Relaxed structures: Fm-3m Rh(110) on Pm-3m NdCd(110)

2 cells of Rh(110) on 1 of NdCd(110), with [001] along [001]; the film is strained by +0.7% and +0.7% in the plane and −0.2% along its normal. The learned potential PET-MAD placed the film on the substrate, for up to three pairs of terminations. DFT then relaxed up to 6 Å on each side of the interface, with the rest of the substrate held and the rest of the film rigid, and the same atoms of each slab alone.

The interface (5 Cd, 5 Nd and 18 Rh atoms), relaxed in r2SCAN+rVV10:
28
Lattice="3.8227 0 0 0 5.4061 0 0 0 38.4" pbc="T T F"
Nd 3.82 5.405 7.2
Cd 1.913 2.705 7.501
Cd 1.917 0.004 9.89
Nd 3.816 2.701 10.205
Nd 0 0 12.916
Cd 1.911 2.703 12.916
Nd 3.813 2.761 15.552
Cd 1.903 0.086 15.776
Cd 1.893 2.5 18.161
Nd 3.796 5.213 18.765
Rh 1.887 1.162 20.534
Rh 1.886 3.827 20.533
Rh 3.797 2.491 21.828
Rh 3.797 5.194 21.794
Rh 1.885 1.134 23.168
Rh 1.885 3.849 23.166
Rh 3.797 2.493 24.498
Rh 3.797 5.196 24.505
Rh 1.885 1.141 25.84
Rh 1.885 3.844 25.84
Rh 3.797 2.492 27.129
Rh 3.797 5.195 27.129
Rh 1.889 1.141 28.496
Rh 1.889 3.844 28.496
Rh 3.8 2.489 29.852
Rh 3.8 5.192 29.852
Rh 1.89 1.136 31.041
Rh 1.89 3.839 31.041

The slab of Pm-3m NdCd(110) alone (5 Cd and 5 Nd atoms), relaxed in r2SCAN+rVV10:
10
Lattice="3.8227 0 0 0 5.4061 0 0 0 25.6" pbc="T T F"
Nd 3.82 5.405 7.094
Cd 1.913 2.705 7.395
Cd 1.917 0.004 9.784
Nd 3.816 2.701 10.099
Nd 0 0 12.81
Cd 1.911 2.703 12.81
Cd 1.91 5.386 15.491
Nd 3.82 2.686 15.557
Nd 3.821 5.377 18.114
Cd 1.909 2.677 18.206

The strained slab of Fm-3m Rh(110) alone (18 Rh atoms), relaxed in r2SCAN+rVV10:
18
Lattice="3.8227 0 0 0 5.4061 0 0 0 24" pbc="T T F"
Rh 1.857 1.158 6.79
Rh 1.857 3.861 6.79
Rh 3.769 2.509 7.991
Rh 3.769 5.213 7.991
Rh 1.857 1.158 9.337
Rh 1.857 3.861 9.337
Rh 3.769 2.51 10.688
Rh 3.769 5.213 10.688
Rh 1.857 1.159 12.011
Rh 1.857 3.862 12.011
Rh 3.768 2.51 13.3
Rh 3.768 5.213 13.3
Rh 1.861 1.159 14.667
Rh 1.861 3.862 14.667
Rh 3.771 2.507 16.023
Rh 3.771 5.21 16.023
Rh 1.861 1.154 17.212
Rh 1.861 3.857 17.212
